Relaxed point defects in SrK2Ta2O7 (I4/mmm)

Each is one defect in a periodic cell, named by the atoms that it adds and removes. Nearby atoms may have rearranged, and its site needn't be the most stable one. Unless it was free, the lattice is the bulk crystal's, which may come from another functional.

Sr in place of one K atom (K39O140Sr21Ta40, charge +1), relaxed in r2SCAN:
240
Lattice="-9.9475 -5.9685 -10.8871 -9.9475 5.9685 10.8871 0 15.916 0" pbc="T T T"
O -9.948 -2.002 -10.864
O -9.948 1.99 -10.878
O -9.948 5.982 -10.866
O -9.948 9.946 -10.824
O -9.946 0 -8.971
O -9.946 3.978 -8.972
O -9.946 -3.985 -8.919
O -9.946 7.963 -8.92
Ta -9.947 -1.986 -8.764
Ta -9.947 1.989 -8.779
Ta -9.947 5.963 -8.769
Ta -9.947 9.948 -8.716
O -9.946 -1.976 -6.908
O -9.946 1.988 -6.924
O -9.946 5.953 -6.913
O -9.947 9.948 -6.817
K -11.939 0.011 -6.672
K -7.955 0.011 -6.672
K -11.939 3.969 -6.673
K -7.955 3.969 -6.673
K -11.956 7.934 -6.676
K -7.938 7.934 -6.676
K -11.955 11.962 -6.674
K -7.938 11.961 -6.674
K -13.922 -1.996 -4.198
K -9.948 -1.966 -4.2
K -5.975 -1.996 -4.198
K -13.936 1.988 -4.203
K -9.949 1.988 -4.21
K -5.961 1.988 -4.203
K -9.948 5.947 -4.202
K -13.92 5.978 -4.2
K -5.977 5.977 -4.2
K -13.946 9.95 -4.199
K -5.951 9.95 -4.199
Sr -9.949 9.949 -4.117
O -11.948 0.011 -3.955
O -7.951 0.012 -3.955
O -11.945 3.97 -3.958
O -7.954 3.97 -3.958
O -15.924 7.956 -3.956
O -3.975 7.956 -3.956
O -11.791 8.109 -3.952
O -8.109 8.11 -3.952
O -11.791 11.788 -3.95
O -8.106 11.786 -3.95
O -15.926 11.947 -3.952
O -3.973 11.947 -3.952
O -15.921 -0.007 -3.941
O -3.977 -0.006 -3.941
O -15.915 3.984 -3.947
O -3.984 3.984 -3.947
Ta -15.921 0 -2.085
Ta -11.94 0.007 -2.099
Ta -7.957 0.007 -2.099
Ta -3.976 0 -2.085
Ta -15.919 3.978 -2.091
Ta -11.94 3.973 -2.101
Ta -7.957 3.973 -2.102
Ta -3.978 3.978 -2.091
Ta -15.925 7.958 -2.099
Ta -11.941 7.957 -2.073
Ta -7.957 7.957 -2.073
Ta -3.972 7.958 -2.099
Ta -15.926 11.94 -2.095
Ta -11.941 11.939 -2.071
Ta -7.957 11.94 -2.071
Ta -3.971 11.94 -2.096
O -17.908 -0.002 -1.876
O -13.929 -0.005 -1.891
O -9.949 -0.001 -1.907
O -5.969 -0.005 -1.891
O -1.99 -0.001 -1.875
O -15.914 1.989 -1.892
O -11.938 1.99 -1.897
O -7.96 1.99 -1.897
O -3.984 1.989 -1.892
O -17.906 3.979 -1.89
O -13.927 3.984 -1.898
O -9.949 3.981 -1.908
O -5.971 3.984 -1.898
O -1.992 3.979 -1.89
O -15.913 5.97 -1.896
O -11.932 5.977 -1.948
O -7.966 5.977 -1.949
O -3.986 5.97 -1.896
O -17.906 7.96 -1.897
O -13.918 7.966 -1.945
O -9.949 7.986 -1.87
O -5.979 7.965 -1.946
O -1.992 7.96 -1.897
O -15.916 9.949 -1.903
O -11.909 9.948 -1.867
O -7.988 9.947 -1.865
O -3.983 9.949 -1.903
O -17.906 11.938 -1.891
O -13.919 11.931 -1.942
O -9.948 11.907 -1.868
O -5.979 11.932 -1.942
O -1.992 11.938 -1.891
O -15.913 13.926 -1.888
O -11.931 13.918 -1.946
O -7.966 13.918 -1.947
O -3.986 13.926 -1.888
Sr -17.91 1.986 0.027
Sr -13.932 1.99 0.011
Sr -9.948 1.99 0.004
Sr -5.963 1.99 0.011
Sr -1.985 1.985 0.027
O -15.914 3.978 0.013
O -11.934 4 -0.002
O -7.961 4 -0.002
O -3.981 3.978 0.013
Sr -17.905 5.964 0.012
Sr -13.934 5.961 0.01
Sr -9.947 5.959 0.01
Sr -5.962 5.961 0.009
Sr -1.99 5.964 0.012
O -11.947 7.947 -0.004
O -7.949 7.946 -0.004
O -15.893 7.961 0.001
O -4.002 7.961 0.001
Sr -17.905 9.948 0.012
Sr -13.936 9.947 0.013
Sr -9.948 9.946 0.026
Sr -5.959 9.947 0.013
Sr -1.99 9.948 0.012
O -15.895 11.935 0.006
O -11.947 11.948 -0.003
O -7.948 11.949 -0.003
O -4.001 11.935 0.006
Sr -17.91 13.934 0.028
Sr -13.935 13.933 0.014
Sr -9.947 13.936 0.011
Sr -5.96 13.933 0.014
Sr -1.986 13.934 0.028
O -15.928 15.917 0.022
O -11.934 15.895 -0.001
O -7.961 15.895 -0.001
O -3.968 15.917 0.022
O -15.915 1.99 1.925
O -11.935 1.99 1.896
O -7.957 1.99 1.896
O -3.977 1.99 1.925
O -17.904 3.977 1.924
O -13.924 3.978 1.913
O -9.946 3.977 1.907
O -5.97 3.978 1.913
O -1.99 3.977 1.924
O -15.913 5.969 1.912
O -11.933 5.97 1.913
O -7.959 5.969 1.913
O -3.98 5.969 1.912
O -17.901 7.957 1.906
O -13.921 7.957 1.914
O -9.947 7.957 1.905
O -5.972 7.958 1.914
O -1.992 7.957 1.906
O -15.912 9.946 1.913
O -11.933 9.947 1.905
O -7.959 9.947 1.904
O -3.98 9.946 1.913
O -17.901 11.938 1.916
O -13.921 11.936 1.917
O -9.946 11.935 1.904
O -5.972 11.935 1.917
O -1.992 11.937 1.916
O -15.915 13.925 1.922
O -11.933 13.925 1.915
O -7.959 13.925 1.915
O -3.978 13.925 1.922
O -13.924 15.915 1.915
O -9.947 15.917 1.907
O -5.969 15.915 1.915
O -17.91 15.916 1.968
O -1.984 15.916 1.967
Ta -15.913 3.981 2.114
Ta -11.936 3.98 2.108
Ta -7.958 3.979 2.108
Ta -3.98 3.981 2.114
Ta -15.912 7.957 2.11
Ta -11.936 7.956 2.115
Ta -7.957 7.956 2.115
Ta -3.981 7.957 2.11
Ta -15.911 11.934 2.113
Ta -11.936 11.937 2.115
Ta -7.958 11.937 2.115
Ta -3.982 11.934 2.113
Ta -15.911 15.916 2.123
Ta -11.935 15.916 2.108
Ta -7.958 15.916 2.108
Ta -3.982 15.916 2.124
O -15.911 3.983 3.972
O -11.932 3.977 3.963
O -7.96 3.976 3.963
O -3.981 3.983 3.972
O -15.91 7.956 3.965
O -11.932 7.956 3.968
O -7.959 7.956 3.967
O -3.982 7.956 3.965
O -15.91 11.932 3.97
O -11.931 11.935 3.968
O -7.961 11.934 3.967
O -3.982 11.932 3.97
O -15.902 15.915 3.979
O -11.932 15.92 3.963
O -7.961 15.92 3.963
O -3.99 15.915 3.979
K -13.925 5.967 4.222
K -9.946 5.965 4.229
K -5.969 5.967 4.222
K -13.925 9.947 4.221
K -9.947 9.946 4.225
K -5.968 9.947 4.222
K -13.919 13.929 4.218
K -9.947 13.933 4.221
K -5.975 13.929 4.217
K -13.919 17.911 4.217
K -9.947 17.909 4.22
K -5.975 17.911 4.217
K -11.934 3.985 6.689
K -7.964 3.985 6.689
K -11.939 7.954 6.695
K -7.958 7.954 6.695
K -11.934 11.93 6.688
K -7.963 11.93 6.688
K -11.933 15.919 6.683
K -7.965 15.919 6.683
O -9.949 9.936 6.948
O -9.95 13.928 6.941
O -9.949 17.918 6.947
O -9.949 5.971 6.965
Ta -9.949 5.969 8.819
Ta -9.949 9.944 8.804
Ta -9.949 13.927 8.797
Ta -9.949 17.909 8.803
O -9.949 7.955 9.015
O -9.949 11.935 8.999
O -9.949 15.919 8.999
O -9.949 19.897 9.013

One O vacancy (K40O139Sr20Ta40, charge +2), relaxed in r2SCAN:
239
Lattice="-9.9475 -5.9685 -10.8871 -9.9475 5.9685 10.8871 0 15.916 0" pbc="T T T"
O -9.946 -4.053 -9.138
O -9.946 8.034 -9.139
O -9.946 -0.016 -8.945
O -9.946 3.996 -8.947
Ta -9.947 -1.993 -8.807
Ta -9.947 1.99 -8.775
Ta -9.947 5.973 -8.809
Ta -9.946 9.948 -8.638
O -9.946 -2.096 -6.954
O -9.946 6.073 -6.957
O -9.946 1.99 -6.923
O -9.946 9.948 -6.841
K -11.927 -0.006 -6.677
K -7.967 -0.006 -6.678
K -11.93 3.988 -6.676
K -7.964 3.988 -6.676
K -11.983 7.91 -6.644
K -7.911 7.91 -6.643
K -11.987 11.987 -6.641
K -7.906 11.987 -6.641
K -13.939 -1.974 -4.2
K -9.949 -2 -4.214
K -5.958 -1.973 -4.2
K -13.931 1.98 -4.21
K -9.949 1.99 -4.21
K -5.966 1.98 -4.21
K -13.931 5.965 -4.207
K -9.949 5.975 -4.214
K -5.966 5.965 -4.207
K -13.917 9.941 -4.217
K -9.949 9.947 -4.16
K -5.979 9.941 -4.217
O -11.935 -0.004 -3.959
O -7.964 -0.004 -3.959
O -15.917 3.982 -3.962
O -11.94 3.981 -3.96
O -7.958 3.981 -3.961
O -3.98 3.982 -3.962
O -15.923 7.962 -3.96
O -11.94 7.957 -3.956
O -7.958 7.957 -3.956
O -3.975 7.962 -3.961
O -15.911 11.93 -3.965
O -11.945 11.945 -3.954
O -7.953 11.945 -3.954
O -3.987 11.93 -3.965
O -16.028 0.003 -3.931
O -3.871 0.003 -3.931
Ta -15.922 0.001 -2.078
Ta -11.937 0 -2.105
Ta -7.96 0 -2.105
Ta -3.975 0.001 -2.079
Ta -15.908 3.988 -2.108
Ta -11.935 3.98 -2.106
Ta -7.962 3.98 -2.106
Ta -3.989 3.988 -2.108
Ta -15.917 7.959 -2.106
Ta -11.939 7.957 -2.1
Ta -7.958 7.957 -2.1
Ta -3.98 7.959 -2.106
Ta -15.907 11.927 -2.11
Ta -11.937 11.939 -2.099
Ta -7.96 11.939 -2.099
Ta -3.99 11.927 -2.11
O -13.953 0.001 -1.945
O -9.949 0 -1.893
O -5.944 0 -1.946
O -15.942 1.988 -1.904
O -11.946 1.987 -1.908
O -7.952 1.987 -1.908
O -3.957 1.988 -1.904
O -17.91 3.96 -1.903
O -13.932 3.972 -1.907
O -9.949 3.974 -1.907
O -5.965 3.972 -1.907
O -1.987 3.959 -1.904
O -15.931 5.967 -1.907
O -11.943 5.967 -1.904
O -7.955 5.967 -1.904
O -3.967 5.967 -1.908
O -17.913 7.959 -1.906
O -13.933 7.959 -1.907
O -9.949 7.959 -1.903
O -5.964 7.958 -1.907
O -1.984 7.959 -1.906
O -15.931 9.949 -1.906
O -11.943 9.95 -1.906
O -7.955 9.95 -1.906
O -3.968 9.949 -1.906
O -13.933 11.946 -1.903
O -9.949 11.944 -1.906
O -5.965 11.946 -1.903
O -17.909 11.956 -1.909
O -1.988 11.956 -1.909
O -15.941 13.928 -1.908
O -11.947 13.931 -1.902
O -7.952 13.931 -1.902
O -3.956 13.928 -1.908
O -17.986 0 -1.748
O -1.911 0.001 -1.747
O -15.891 0 0
O -11.978 0 0
O -7.917 0 0
O -4.005 0 0
Sr -13.91 1.998 -0.001
Sr -9.947 1.994 -0.002
Sr -5.985 1.998 -0.002
Sr -17.809 2.086 0.002
Sr -2.086 2.086 0.002
O -15.925 3.975 0.001
O -11.942 3.974 -0.002
O -7.953 3.974 -0.002
O -3.97 3.975 0.001
O 0 4.014 0.002
Sr -17.895 5.985 0
Sr -13.921 5.974 0
Sr -9.948 5.97 -0.001
Sr -5.974 5.974 -0.001
Sr -2 5.985 0
O -15.925 7.958 0
O -11.945 7.958 0
O -7.951 7.958 0
O -3.97 7.958 0
O 0 7.958 0
Sr -17.895 9.931 0
Sr -13.921 9.942 0.001
Sr -9.947 9.946 0.001
Sr -5.974 9.942 0
Sr -2 9.931 0
O -15.925 11.941 -0.001
O -11.942 11.942 0.002
O -7.953 11.942 0.002
O -3.97 11.941 -0.001
O 0 11.904 -0.002
Sr -17.809 13.83 -0.002
Sr -2.085 13.83 -0.002
Sr -13.91 13.918 0.002
Sr -9.948 13.922 0.002
Sr -5.985 13.918 0.001
O -17.984 15.916 1.747
O -1.909 15.916 1.747
O -15.939 1.988 1.908
O -11.943 1.985 1.902
O -7.949 1.985 1.902
O -3.954 1.988 1.908
O -17.907 3.96 1.909
O -13.931 3.97 1.904
O -9.946 3.972 1.906
O -5.963 3.97 1.903
O -1.986 3.96 1.909
O -15.927 5.967 1.906
O -11.94 5.966 1.906
O -7.952 5.966 1.906
O -3.965 5.967 1.906
O -17.911 7.957 1.906
O -13.931 7.958 1.907
O -9.946 7.957 1.903
O -5.962 7.957 1.907
O -1.982 7.957 1.906
O -15.928 9.949 1.908
O -11.94 9.949 1.904
O -7.952 9.949 1.904
O -3.964 9.949 1.907
O -13.93 11.944 1.907
O -9.946 11.942 1.907
O -5.963 11.944 1.907
O -17.908 11.957 1.903
O -1.985 11.957 1.903
O -15.939 13.928 1.904
O -11.943 13.93 1.908
O -7.949 13.929 1.908
O -3.954 13.928 1.904
O -13.951 15.916 1.946
O -9.946 15.916 1.893
O -5.942 15.915 1.946
Ta -15.905 3.989 2.11
Ta -11.935 3.977 2.099
Ta -7.958 3.977 2.099
Ta -3.988 3.989 2.11
Ta -15.915 7.957 2.106
Ta -11.937 7.959 2.1
Ta -7.956 7.959 2.1
Ta -3.978 7.957 2.106
Ta -15.906 11.928 2.108
Ta -11.933 11.936 2.106
Ta -7.96 11.936 2.106
Ta -3.987 11.928 2.108
Ta -15.92 15.915 2.079
Ta -11.935 15.916 2.105
Ta -7.958 15.916 2.105
Ta -3.973 15.915 2.078
O -16.024 15.913 3.931
O -3.868 15.913 3.931
O -15.908 3.986 3.965
O -11.942 3.971 3.954
O -7.95 3.971 3.954
O -3.984 3.987 3.965
O -15.92 7.954 3.961
O -11.937 7.959 3.956
O -7.955 7.959 3.956
O -3.972 7.954 3.96
O -15.915 11.934 3.962
O -11.937 11.935 3.961
O -7.955 11.935 3.961
O -3.978 11.934 3.962
O -11.931 15.92 3.959
O -7.961 15.92 3.959
K -13.916 5.975 4.217
K -9.946 5.969 4.16
K -5.978 5.975 4.217
K -9.946 9.941 4.214
K -13.929 9.951 4.207
K -5.964 9.951 4.207
K -13.929 13.936 4.21
K -9.946 13.926 4.21
K -5.964 13.936 4.21
K -13.937 17.89 4.2
K -9.947 17.916 4.214
K -5.956 17.89 4.2
K -11.988 3.929 6.641
K -7.909 3.93 6.641
K -11.985 8.007 6.643
K -7.912 8.006 6.644
K -11.931 11.928 6.676
K -7.965 11.928 6.676
K -11.928 15.923 6.678
K -7.968 15.922 6.677
O -9.95 5.969 6.841
O -9.949 13.927 6.923
O -9.949 9.843 6.957
O -9.949 18.012 6.954
Ta -9.949 5.968 8.638
Ta -9.948 9.943 8.81
Ta -9.948 13.926 8.776
Ta -9.948 17.909 8.807
O -9.949 11.92 8.946
O -9.949 15.933 8.946
O -9.949 7.883 9.14
O -9.95 19.97 9.137

K in place of one Sr atom (K41O140Sr19Ta40, charge -1), relaxed in r2SCAN:
240
Lattice="-9.9475 -5.9685 -10.8871 -9.9475 5.9685 10.8871 0 15.916 0" pbc="T T T"
O -9.946 -3.978 -8.979
O -9.946 -0.001 -8.981
O -9.946 3.98 -8.981
O -9.946 7.96 -8.979
Ta -9.947 -1.989 -8.784
Ta -9.947 1.99 -8.784
Ta -9.947 5.969 -8.784
Ta -9.947 9.948 -8.783
O -9.946 -1.989 -6.925
O -9.946 1.989 -6.926
O -9.946 5.968 -6.925
O -9.946 9.948 -6.924
K -11.936 0.004 -6.678
K -7.957 0.004 -6.678
K -11.936 3.98 -6.679
K -7.957 3.98 -6.679
K -11.937 7.958 -6.671
K -7.957 7.958 -6.671
K -11.937 11.94 -6.67
K -7.957 11.94 -6.67
K -13.923 -1.993 -4.202
K -9.949 -1.994 -4.197
K -5.974 -1.993 -4.202
K -13.926 1.989 -4.206
K -9.949 1.99 -4.202
K -5.972 1.99 -4.206
K -13.923 5.973 -4.203
K -9.948 5.975 -4.198
K -5.975 5.973 -4.203
K -13.92 9.948 -4.198
K -9.949 9.949 -4.192
K -5.977 9.948 -4.198
O -15.92 0.002 -3.96
O -11.94 0.009 -3.962
O -7.959 0.009 -3.962
O -3.979 0.002 -3.96
O -15.92 3.979 -3.961
O -11.94 3.972 -3.962
O -7.959 3.971 -3.962
O -3.978 3.98 -3.961
O -15.927 7.959 -3.962
O -11.948 7.951 -3.955
O -7.951 7.952 -3.955
O -3.972 7.96 -3.962
O -15.927 11.939 -3.962
O -11.947 11.949 -3.955
O -7.952 11.948 -3.955
O -3.971 11.94 -3.962
Ta -15.918 0.001 -2.102
Ta -11.939 0 -2.103
Ta -7.959 0 -2.103
Ta -3.98 0.001 -2.101
Ta -15.917 3.98 -2.102
Ta -11.939 3.982 -2.103
Ta -7.958 3.982 -2.103
Ta -3.98 3.98 -2.102
Ta -15.914 7.958 -2.104
Ta -11.93 7.967 -2.094
Ta -7.968 7.967 -2.094
Ta -3.983 7.959 -2.103
Ta -15.914 11.938 -2.103
Ta -11.93 11.932 -2.093
Ta -7.968 11.932 -2.093
Ta -3.984 11.939 -2.104
O -17.909 0.003 -1.907
O -13.933 0.008 -1.907
O -9.949 0.003 -1.907
O -5.965 0.008 -1.907
O -1.988 0.003 -1.907
O -15.926 1.99 -1.907
O -11.941 1.99 -1.904
O -7.957 1.99 -1.904
O -3.973 1.991 -1.907
O -17.91 3.977 -1.908
O -13.933 3.972 -1.907
O -9.949 3.978 -1.907
O -5.964 3.972 -1.907
O -1.988 3.977 -1.908
O -15.927 5.966 -1.907
O -11.954 5.959 -1.916
O -7.944 5.959 -1.917
O -3.971 5.966 -1.907
O -13.939 7.945 -1.916
O -9.949 7.904 -1.934
O -5.959 7.944 -1.915
O -17.91 7.958 -1.906
O -1.987 7.958 -1.906
O -15.922 9.948 -1.907
O -11.99 9.949 -1.932
O -7.907 9.949 -1.931
O -3.977 9.949 -1.907
O -17.91 11.939 -1.906
O -1.987 11.939 -1.906
O -13.938 11.951 -1.916
O -9.949 11.991 -1.932
O -5.959 11.953 -1.917
O -15.927 13.93 -1.906
O -11.953 13.937 -1.915
O -7.946 13.937 -1.916
O -3.971 13.931 -1.907
O -15.922 0.004 0
O -11.94 0.004 0
O -7.956 0.004 0
O -3.973 0.004 0
O 0 0.002 0.001
Sr -17.906 1.99 0
Sr -13.923 1.99 0
Sr -9.948 1.991 0
Sr -5.972 1.99 0
Sr -1.99 1.99 0
O -15.923 3.976 0
O -11.94 3.976 0
O -7.956 3.976 0
O -3.973 3.977 0
O 0 3.979 0
Sr -17.904 5.972 0
Sr -13.921 5.974 0
Sr -9.947 5.987 -0.001
Sr -5.975 5.974 0
Sr -1.992 5.972 0
O -11.991 7.903 0
O -7.906 7.902 0
O -15.923 7.957 0
O -3.971 7.958 0
O 0 7.957 0
Sr -17.901 9.948 0
Sr -13.908 9.948 0.001
K -9.948 9.948 0
Sr -1.994 9.948 0
Sr -5.988 9.95 0
O -15.923 11.939 0
O -3.973 11.939 0
O 0 11.939 0
O -11.991 11.993 0
O -7.903 11.992 0
Sr -17.904 13.925 0.001
Sr -13.921 13.922 0.001
Sr -9.949 13.913 0.001
Sr -5.975 13.922 0
Sr -1.992 13.925 0.001
O -15.923 1.99 1.907
O -11.938 1.99 1.904
O -7.954 1.99 1.904
O -3.97 1.99 1.908
O -17.907 3.977 1.907
O -13.931 3.972 1.907
O -9.947 3.977 1.908
O -5.963 3.972 1.907
O -1.986 3.978 1.907
O -15.925 5.966 1.907
O -11.951 5.959 1.916
O -7.942 5.959 1.917
O -3.968 5.966 1.907
O -13.936 7.944 1.916
O -9.947 7.905 1.933
O -5.957 7.945 1.916
O -17.908 7.958 1.906
O -1.985 7.958 1.906
O -15.918 9.948 1.908
O -11.988 9.948 1.932
O -7.905 9.948 1.932
O -3.973 9.948 1.908
O -17.908 11.938 1.906
O -1.985 11.939 1.906
O -13.936 11.952 1.916
O -9.946 11.991 1.933
O -5.957 11.952 1.917
O -15.924 13.93 1.907
O -11.95 13.937 1.916
O -7.943 13.937 1.916
O -3.968 13.93 1.907
O -17.907 15.919 1.908
O -13.931 15.923 1.907
O -9.947 15.919 1.908
O -5.963 15.923 1.907
O -1.986 15.919 1.908
Ta -15.916 3.979 2.102
Ta -11.937 3.981 2.103
Ta -7.957 3.981 2.103
Ta -3.978 3.98 2.102
Ta -15.912 7.958 2.103
Ta -11.927 7.965 2.094
Ta -7.965 7.965 2.094
Ta -3.982 7.958 2.103
Ta -15.912 11.938 2.104
Ta -11.928 11.93 2.094
Ta -7.966 11.93 2.094
Ta -3.981 11.938 2.104
Ta -15.916 15.916 2.103
Ta -11.937 15.915 2.103
Ta -7.957 15.915 2.103
Ta -3.978 15.917 2.102
O -15.917 3.978 3.961
O -11.936 3.971 3.962
O -7.955 3.971 3.962
O -3.975 3.979 3.961
O -11.944 7.948 3.955
O -7.948 7.948 3.955
O -15.924 7.957 3.962
O -3.968 7.957 3.962
O -15.924 11.937 3.963
O -11.943 11.946 3.955
O -7.948 11.946 3.955
O -3.968 11.937 3.963
O -15.917 15.917 3.961
O -11.936 15.924 3.963
O -7.956 15.924 3.963
O -3.975 15.917 3.961
K -13.921 5.974 4.202
K -9.947 5.975 4.197
K -5.972 5.974 4.202
K -13.918 9.949 4.199
K -9.947 9.948 4.192
K -5.975 9.949 4.198
K -13.921 13.924 4.204
K -9.947 13.922 4.198
K -5.972 13.924 4.203
K -13.923 17.907 4.206
K -9.947 17.907 4.203
K -5.97 17.907 4.206
K -11.938 3.977 6.678
K -7.959 3.977 6.678
K -11.939 7.957 6.67
K -7.959 7.957 6.67
K -11.939 11.939 6.672
K -7.958 11.939 6.672
K -11.938 15.916 6.68
K -7.959 15.916 6.679
O -9.949 5.97 6.926
O -9.949 9.949 6.924
O -9.949 13.929 6.926
O -9.949 17.908 6.926
Ta -9.949 5.97 8.784
Ta -9.949 9.948 8.783
Ta -9.949 13.928 8.784
Ta -9.949 17.906 8.785
O -9.949 7.959 8.979
O -9.949 11.937 8.98
O -9.949 15.917 8.981
O -9.949 19.897 8.981
